Relaxed structures: P-3m1 BaMg2Sb2(0001) on Pm-3m BaSnO3(100)

5 cells of BaMg2Sb2(0001) on 6 of BaSnO3(100), with [1-100] along [010]; the film is strained by +3.6% and −0.3% in the plane and −0.9% along its normal. The learned potential PET-MAD placed the film on the substrate, for up to three pairs of terminations. DFT then relaxed up to 6 Å on each side of the interface, with the rest of the substrate held and the rest of the film rigid, and the same atoms of each slab alone.

The interface (45 Ba, 30 Mg, 90 O, 30 Sb and 30 Sn atoms), relaxed in r2SCAN+rVV10:
225
Lattice="-8.2465 0 0 -4.1233 -12.3698 0 0 0 56" pbc="T T F"
O -10.311 -10.31 6.807
O -6.188 -10.31 6.807
O -6.188 -6.186 6.807
O -2.065 -6.186 6.807
O -6.188 -2.063 6.807
O -2.065 -2.063 6.807
Ba -8.245 -8.248 6.931
Ba -4.122 -8.248 6.931
Ba -8.245 -4.125 6.931
Ba -4.122 -4.125 6.931
Ba -8.245 -0.001 6.931
Ba -4.122 -0.001 6.931
Sn -10.309 -10.31 8.846
Sn -6.186 -10.31 8.846
Sn -6.186 -6.187 8.846
Sn -2.063 -6.187 8.846
Sn -6.186 -2.064 8.846
Sn -2.063 -2.064 8.846
O -8.246 -10.31 8.867
O -4.123 -10.31 8.867
O -10.308 -8.248 8.868
O -6.184 -8.248 8.868
O -8.246 -6.187 8.867
O -4.123 -6.187 8.867
O -6.184 -4.125 8.868
O -2.061 -4.125 8.868
O -8.246 -2.063 8.867
O -4.123 -2.063 8.867
O -6.184 -0.002 8.868
O -2.061 -0.002 8.868
O -10.309 -10.308 10.917
O -6.186 -10.308 10.917
Ba -8.249 -8.249 10.946
Ba -4.126 -8.249 10.946
O -6.186 -6.185 10.917
O -2.063 -6.185 10.917
Ba -8.249 -4.126 10.946
Ba -4.126 -4.126 10.946
O -6.186 -2.061 10.917
O -2.063 -2.061 10.917
Ba -4.126 -0.003 10.946
Ba -0.003 -0.003 10.946
Sn -10.308 -10.308 12.98
O -8.246 -10.308 12.98
Sn -6.185 -10.308 12.98
O -4.123 -10.308 12.98
O -10.308 -8.246 12.98
O -6.185 -8.246 12.98
O -8.246 -6.185 12.98
Sn -6.185 -6.185 12.98
O -4.123 -6.185 12.98
Sn -2.062 -6.185 12.98
O -6.185 -4.123 12.98
O -2.062 -4.123 12.98
O -8.246 -2.062 12.98
Sn -6.185 -2.062 12.98
O -4.123 -2.062 12.98
Sn -2.062 -2.062 12.98
O -6.185 0 12.98
O -2.062 0 12.98
O -10.308 -10.308 15.042
O -6.185 -10.308 15.042
Ba -8.246 -8.246 15.042
Ba -4.123 -8.246 15.042
O -6.185 -6.185 15.042
O -2.062 -6.185 15.042
Ba -8.246 -4.123 15.042
Ba -4.123 -4.123 15.042
O -6.185 -2.062 15.042
O -2.062 -2.062 15.042
Ba -4.123 0 15.042
Ba 0 0 15.042
Sn -10.308 -10.308 17.103
O -8.246 -10.308 17.103
Sn -6.185 -10.308 17.103
O -4.123 -10.308 17.103
O -10.308 -8.246 17.103
O -6.185 -8.246 17.103
O -8.246 -6.185 17.103
Sn -6.185 -6.185 17.103
O -4.123 -6.185 17.103
Sn -2.062 -6.185 17.103
O -6.185 -4.123 17.103
O -2.062 -4.123 17.103
O -8.246 -2.062 17.103
Sn -6.185 -2.062 17.103
O -4.123 -2.062 17.103
Sn -2.062 -2.062 17.103
O -6.185 0 17.103
O -2.062 0 17.103
O -10.308 -10.308 19.165
O -6.185 -10.308 19.165
Ba -8.246 -8.246 19.165
Ba -4.123 -8.246 19.165
O -6.185 -6.185 19.165
O -2.062 -6.185 19.165
Ba -8.246 -4.123 19.165
Ba -4.123 -4.123 19.165
O -6.185 -2.062 19.165
O -2.062 -2.062 19.165
Ba -4.123 0 19.165
Ba 0 0 19.165
Sn -10.306 -10.303 21.237
O -8.233 -10.287 21.216
Sn -6.19 -10.298 21.23
O -4.138 -10.346 21.215
O -10.338 -8.239 21.16
O -6.147 -8.237 21.239
Sn -10.306 -6.199 21.242
O -8.247 -6.222 21.248
Sn -6.188 -6.176 21.234
O -4.125 -6.149 21.213
O -6.231 -4.129 21.162
O -2.006 -4.137 21.234
Sn -6.189 -2.066 21.22
O -4.107 -2.102 21.223
Sn -2.053 -2.076 21.228
O -8.255 -2.029 21.219
O -6.162 -0.002 21.231
O -2.098 -0.005 21.214
Ba -8.216 -12.363 23.218
Ba -4.214 -12.352 23.185
Ba -4.113 -8.236 23.212
Ba -4.105 -4.142 23.172
O -6.183 -2.212 23.244
O -6.18 -10.29 23.347
O -10.296 -10.143 23.262
Ba -8.239 -8.233 23.262
O -2.095 -6.241 23.347
O -6.18 -6.108 23.328
Ba -8.244 -4.18 23.278
O -2.011 -2.117 23.34
O -10.464 -12.353 24.673
O -8.271 -6.183 25.342
O -5.677 -3.968 25.301
Sn -6.159 -1.893 25.282
Sn -10.305 -10.447 25.388
Sn -6.145 -10.354 25.449
O -4.079 -9.86 25.397
O -9.783 -8.452 25.421
O -4.177 -6.637 25.405
Sn -6.201 -6.015 25.442
O -2.542 -4.2 25.391
Sn -1.967 -2.13 25.423
O -1.957 -0.059 25.367
O -8.235 -10.813 25.46
O -6.421 -8.18 25.516
Sn -2.098 -6.249 25.506
O -8.164 -2.511 25.467
O -4.093 -1.784 25.542
Mg -4.434 -8.273 26.63
Mg -8.177 -8.043 26.645
Mg -4.128 -3.826 26.63
Mg -3.686 -0.054 26.72
Mg -7.911 -2.88 27.434
Sb -6.372 -0.178 27.864
Sb -10.532 -7.178 28.242
Sb -6.298 -5.094 28.226
Sb -6.377 -9.913 28.256
Sb -2.243 -2.346 28.303
Ba -9.214 -9.923 30.114
Ba -4.978 -12.33 30.275
Ba -9.133 -4.956 30.343
Ba -5.012 -2.494 30.287
Ba -5.009 -7.457 30.352
Sb -3.661 -9.907 32.437
Sb -7.784 -7.433 32.437
Sb -3.661 -4.959 32.437
Sb -7.784 -2.485 32.437
Sb -3.661 -0.011 32.437
Mg -6.428 -9.908 33.302
Mg -10.551 -7.434 33.302
Mg -6.428 -4.96 33.302
Mg -2.305 -2.486 33.302
Mg -6.428 -0.012 33.302
Mg -3.639 -9.907 35.323
Mg -7.762 -7.433 35.323
Mg -3.639 -4.96 35.323
Mg -7.762 -2.486 35.323
Mg -3.639 -0.012 35.323
Sb -6.408 -9.907 36.189
Sb -10.531 -7.433 36.189
Sb -6.408 -4.959 36.189
Sb -2.285 -2.485 36.189
Sb -6.408 -0.011 36.189
Ba -9.157 -9.908 38.351
Ba -5.034 -7.434 38.351
Ba -9.157 -4.96 38.351
Ba -5.034 -2.486 38.351
Ba -0.911 -0.012 38.351
Sb -3.661 -9.907 40.511
Sb -7.784 -7.433 40.511
Sb -3.661 -4.959 40.511
Sb -7.784 -2.485 40.511
Sb -3.661 -0.011 40.511
Mg -6.428 -9.908 41.375
Mg -10.551 -7.434 41.375
Mg -6.428 -4.96 41.375
Mg -2.305 -2.486 41.375
Mg -6.428 -0.012 41.375
Mg -3.639 -9.907 43.397
Mg -7.762 -7.433 43.397
Mg -3.639 -4.96 43.397
Mg -7.762 -2.486 43.397
Mg -3.639 -0.012 43.397
Sb -6.408 -9.907 44.263
Sb -10.531 -7.433 44.263
Sb -6.408 -4.959 44.263
Sb -2.285 -2.485 44.263
Sb -6.408 -0.011 44.263
Ba -9.174 -9.907 46.414
Ba -5.05 -7.433 46.414
Ba -9.173 -4.959 46.414
Ba -5.05 -2.485 46.414
Ba -0.927 -0.011 46.414
Sb -3.676 -9.912 48.693
Sb -7.799 -7.438 48.693
Sb -3.676 -4.964 48.693
Sb -7.799 -2.49 48.693
Sb -3.676 -0.016 48.693
Mg -6.451 -9.909 49.187
Mg -10.575 -7.435 49.187
Mg -6.451 -4.961 49.187
Mg -2.328 -2.487 49.187
Mg -6.451 -0.013 49.187

The strained slab of P-3m1 BaMg2Sb2(0001) alone (15 Ba, 30 Mg and 30 Sb atoms), relaxed in r2SCAN+rVV10:
75
Lattice="-8.2465 0 0 -4.1233 -12.3698 0 0 0 35.84" pbc="T T F"
Mg -3.625 -9.941 7.087
Mg -7.747 -7.465 7.086
Mg -3.624 -4.993 7.086
Mg -7.746 -2.518 7.085
Mg -3.624 -0.044 7.088
Sb -6.396 -9.94 7.583
Sb -10.519 -7.467 7.582
Sb -6.395 -4.993 7.582
Sb -2.272 -2.519 7.582
Sb -6.396 -0.046 7.58
Ba -9.139 -9.941 9.858
Ba -5.015 -7.468 9.858
Ba -9.139 -4.993 9.855
Ba -5.014 -2.52 9.86
Ba -0.891 -0.045 9.857
Sb -3.661 -9.941 12.005
Sb -7.784 -7.468 12.005
Sb -3.661 -4.994 12.005
Sb -7.784 -2.52 12.005
Sb -3.661 -0.046 12.005
Mg -6.428 -9.942 12.87
Mg -10.552 -7.468 12.87
Mg -6.428 -4.995 12.87
Mg -2.305 -2.521 12.87
Mg -6.428 -0.046 12.87
Mg -3.639 -9.942 14.892
Mg -7.763 -7.468 14.892
Mg -3.639 -4.994 14.892
Mg -7.763 -2.52 14.892
Mg -3.639 -0.046 14.892
Sb -6.409 -9.942 15.757
Sb -10.532 -7.468 15.757
Sb -6.409 -4.994 15.757
Sb -2.285 -2.52 15.757
Sb -6.409 -0.046 15.757
Ba -9.158 -9.942 17.919
Ba -5.034 -7.468 17.919
Ba -9.158 -4.994 17.919
Ba -5.034 -2.521 17.919
Ba -0.911 -0.046 17.919
Sb -3.661 -9.941 20.079
Sb -7.784 -7.468 20.079
Sb -3.661 -4.994 20.079
Sb -7.784 -2.52 20.079
Sb -3.661 -0.046 20.079
Mg -6.428 -9.942 20.944
Mg -10.552 -7.468 20.944
Mg -6.428 -4.995 20.944
Mg -2.305 -2.521 20.944
Mg -6.428 -0.046 20.944
Mg -3.639 -9.942 22.965
Mg -7.763 -7.468 22.965
Mg -3.639 -4.994 22.965
Mg -7.763 -2.52 22.965
Mg -3.639 -0.046 22.965
Sb -6.409 -9.942 23.831
Sb -10.532 -7.468 23.831
Sb -6.409 -4.994 23.831
Sb -2.285 -2.52 23.831
Sb -6.409 -0.046 23.831
Ba -9.174 -9.941 25.983
Ba -5.05 -7.468 25.983
Ba -9.174 -4.994 25.983
Ba -5.05 -2.52 25.983
Ba -0.927 -0.046 25.983
Sb -3.676 -9.947 28.261
Sb -7.8 -7.473 28.261
Sb -3.676 -4.999 28.261
Sb -7.8 -2.525 28.261
Sb -3.676 -0.051 28.261
Mg -6.451 -9.944 28.755
Mg -10.575 -7.47 28.755
Mg -6.451 -4.996 28.755
Mg -2.328 -2.522 28.755
Mg -6.451 -0.048 28.755

The interface (45 Ba, 30 Mg, 90 O, 30 Sb and 30 Sn atoms), relaxed in r2SCAN+rVV10:
225
Lattice="-8.2465 0 0 -4.1233 -12.3698 0 0 0 56" pbc="T T F"
Sn -10.31 -10.309 6.63
O -8.248 -10.311 6.611
Sn -6.187 -10.309 6.63
O -4.124 -10.311 6.611
O -10.306 -8.248 6.611
O -6.182 -8.248 6.611
O -8.248 -6.188 6.611
Sn -6.187 -6.186 6.63
O -4.124 -6.188 6.611
Sn -2.063 -6.186 6.63
O -6.182 -4.125 6.611
O -2.059 -4.125 6.611
O -8.248 -2.064 6.611
Sn -6.187 -2.063 6.63
O -4.124 -2.064 6.611
Sn -2.063 -2.063 6.63
O -6.182 -0.002 6.611
O -2.059 -0.002 6.611
Ba -8.248 -8.25 8.602
Ba -4.125 -8.25 8.602
Ba -8.248 -4.127 8.602
Ba -4.125 -4.127 8.602
Ba -4.125 -0.003 8.602
Ba -0.002 -0.003 8.602
O -10.308 -10.309 8.656
O -6.185 -10.309 8.656
O -6.185 -6.186 8.656
O -2.062 -6.186 8.656
O -6.185 -2.063 8.656
O -2.062 -2.063 8.656
Sn -10.307 -10.31 10.718
O -8.246 -10.309 10.712
Sn -6.184 -10.31 10.718
O -4.122 -10.309 10.712
O -10.306 -8.248 10.713
O -6.183 -8.248 10.713
Sn -10.307 -6.187 10.718
O -8.246 -6.185 10.712
Sn -6.184 -6.187 10.718
O -4.122 -6.185 10.712
O -6.183 -4.125 10.713
O -2.059 -4.125 10.713
O -8.246 -2.062 10.712
Sn -6.184 -2.063 10.718
O -4.122 -2.062 10.712
Sn -2.061 -2.063 10.718
O -6.183 -0.002 10.713
O -2.059 -0.002 10.713
O -10.308 -10.308 12.772
O -6.185 -10.308 12.772
Ba -8.246 -8.246 12.772
Ba -4.123 -8.246 12.772
O -6.185 -6.185 12.772
O -2.062 -6.185 12.772
Ba -8.246 -4.123 12.772
Ba -4.123 -4.123 12.772
O -6.185 -2.062 12.772
O -2.062 -2.062 12.772
Ba -4.123 0 12.772
Ba 0 0 12.772
Sn -10.308 -10.308 14.834
O -8.246 -10.308 14.834
Sn -6.185 -10.308 14.834
O -4.123 -10.308 14.834
O -10.308 -8.246 14.834
O -6.185 -8.246 14.834
O -8.246 -6.185 14.834
Sn -6.185 -6.185 14.834
O -4.123 -6.185 14.834
Sn -2.062 -6.185 14.834
O -6.185 -4.123 14.834
O -2.062 -4.123 14.834
O -8.246 -2.062 14.834
Sn -6.185 -2.062 14.834
O -4.123 -2.062 14.834
Sn -2.062 -2.062 14.834
O -6.185 0 14.834
O -2.062 0 14.834
O -10.308 -10.308 16.896
O -6.185 -10.308 16.896
Ba -8.246 -8.246 16.896
Ba -4.123 -8.246 16.896
O -6.185 -6.185 16.896
O -2.062 -6.185 16.896
Ba -8.246 -4.123 16.896
Ba -4.123 -4.123 16.896
O -6.185 -2.062 16.896
O -2.062 -2.062 16.896
Ba -4.123 0 16.896
Ba 0 0 16.896
Sn -10.308 -10.308 18.957
O -8.246 -10.308 18.957
Sn -6.185 -10.308 18.957
O -4.123 -10.308 18.957
O -10.308 -8.246 18.957
O -6.185 -8.246 18.957
O -8.246 -6.185 18.957
Sn -6.185 -6.185 18.957
O -4.123 -6.185 18.957
Sn -2.062 -6.185 18.957
O -6.185 -4.123 18.957
O -2.062 -4.123 18.957
O -8.246 -2.062 18.957
Sn -6.185 -2.062 18.957
O -4.123 -2.062 18.957
Sn -2.062 -2.062 18.957
O -6.185 0 18.957
O -2.062 0 18.957
O -10.338 -10.307 21.026
O -6.145 -10.309 21.005
Ba -8.253 -8.243 20.973
Ba -4.109 -8.24 20.994
O -6.173 -6.166 21.017
O -2.075 -6.196 21.04
Ba -8.247 -4.123 20.98
Ba -4.124 -4.12 20.978
O -2.044 -2.077 21.017
O -6.208 -2.049 21.041
Ba -8.234 -0.005 20.998
Ba -4.13 -0.003 20.973
O -8.262 -10.307 22.957
Sn -6.162 -10.308 23.03
O -6.153 -8.235 23.009
O -4.131 -2.047 23.034
O -2.029 -0.011 23.015
Sn -10.303 -10.306 23.101
O -4.084 -10.305 23.134
Sn -10.306 -6.188 23.118
O -8.25 -6.197 23.052
Sn -6.187 -6.205 23.075
O -4.122 -6.183 23.123
O -6.187 -4.138 23.072
O -2.056 -4.106 23.068
O -8.248 -2.06 23.145
Sn -6.188 -2.051 23.12
Sn -2.066 -2.04 23.077
O -10.327 -8.238 23.154
O -6.21 -0.002 23.158
Ba -8.199 -12.28 24.925
Ba -8.189 -8.329 24.931
Ba -4.13 -4.161 24.904
Ba -8.244 -4.08 24.928
O -6.218 -10.307 25.011
Ba -4.178 -12.249 25.193
O -10.189 -10.299 25.224
Ba -4.162 -8.355 25.154
O -6.254 -6.257 25.169
O -2.021 -6.054 25.206
O -6.13 -2.18 25.206
O -2.163 -1.997 25.167
Mg -6.416 -6.325 27.118
Mg -2.377 -1.956 27.111
Mg -10.168 -5.833 27.194
Mg -6.029 -2.369 27.199
Mg -10.034 -10.28 27.276
Sb -4.354 -10.222 28.279
Sb -8.539 -7.81 28.299
Sb -4.389 -4.919 28.279
Sb -8.518 -3.192 28.291
Sb -4.425 -0.349 28.293
Ba -7.115 -10.255 30.358
Ba -3.12 -7.784 30.412
Ba -7.255 -0.337 30.392
Ba -7.185 -5.332 30.6
Ba -3.058 -2.789 30.616
Sb -9.964 -10.247 32.65
Sb -5.84 -7.773 32.65
Sb -9.964 -5.299 32.65
Sb -5.84 -2.825 32.65
Sb -1.717 -0.351 32.65
Mg -4.484 -10.248 33.514
Mg -8.608 -7.774 33.514
Mg -4.484 -5.3 33.514
Mg -8.608 -2.826 33.514
Mg -4.484 -0.352 33.514
Mg -9.942 -10.248 35.536
Mg -5.819 -7.774 35.536
Mg -9.942 -5.3 35.536
Mg -5.819 -2.826 35.536
Mg -1.695 -0.352 35.536
Sb -4.465 -10.247 36.402
Sb -8.588 -7.773 36.402
Sb -4.465 -5.299 36.402
Sb -8.588 -2.825 36.402
Sb -4.465 -0.351 36.402
Ba -7.214 -10.248 38.564
Ba -3.091 -7.774 38.564
Ba -7.214 -5.3 38.564
Ba -3.09 -2.826 38.564
Ba -7.214 -0.352 38.564
Sb -9.964 -10.247 40.723
Sb -5.84 -7.773 40.723
Sb -9.964 -5.299 40.723
Sb -5.84 -2.825 40.723
Sb -1.717 -0.351 40.723
Mg -4.484 -10.248 41.588
Mg -8.608 -7.774 41.588
Mg -4.484 -5.3 41.588
Mg -8.608 -2.826 41.588
Mg -4.484 -0.352 41.588
Mg -9.942 -10.248 43.61
Mg -5.819 -7.774 43.61
Mg -9.942 -5.3 43.61
Mg -5.819 -2.826 43.61
Mg -1.695 -0.352 43.61
Sb -4.465 -10.247 44.475
Sb -8.588 -7.773 44.475
Sb -4.465 -5.299 44.475
Sb -8.588 -2.825 44.475
Sb -4.465 -0.351 44.475
Ba -7.23 -10.247 46.627
Ba -3.107 -7.773 46.627
Ba -7.23 -5.299 46.627
Ba -3.107 -2.825 46.627
Ba -7.23 -0.351 46.627
Sb -9.979 -10.252 48.905
Sb -5.856 -7.778 48.905
Sb -9.979 -5.304 48.905
Sb -5.856 -2.83 48.905
Sb -1.732 -0.356 48.905
Mg -4.508 -10.249 49.4
Mg -8.631 -7.775 49.4
Mg -4.508 -5.301 49.4
Mg -8.631 -2.827 49.4
Mg -4.508 -0.353 49.4
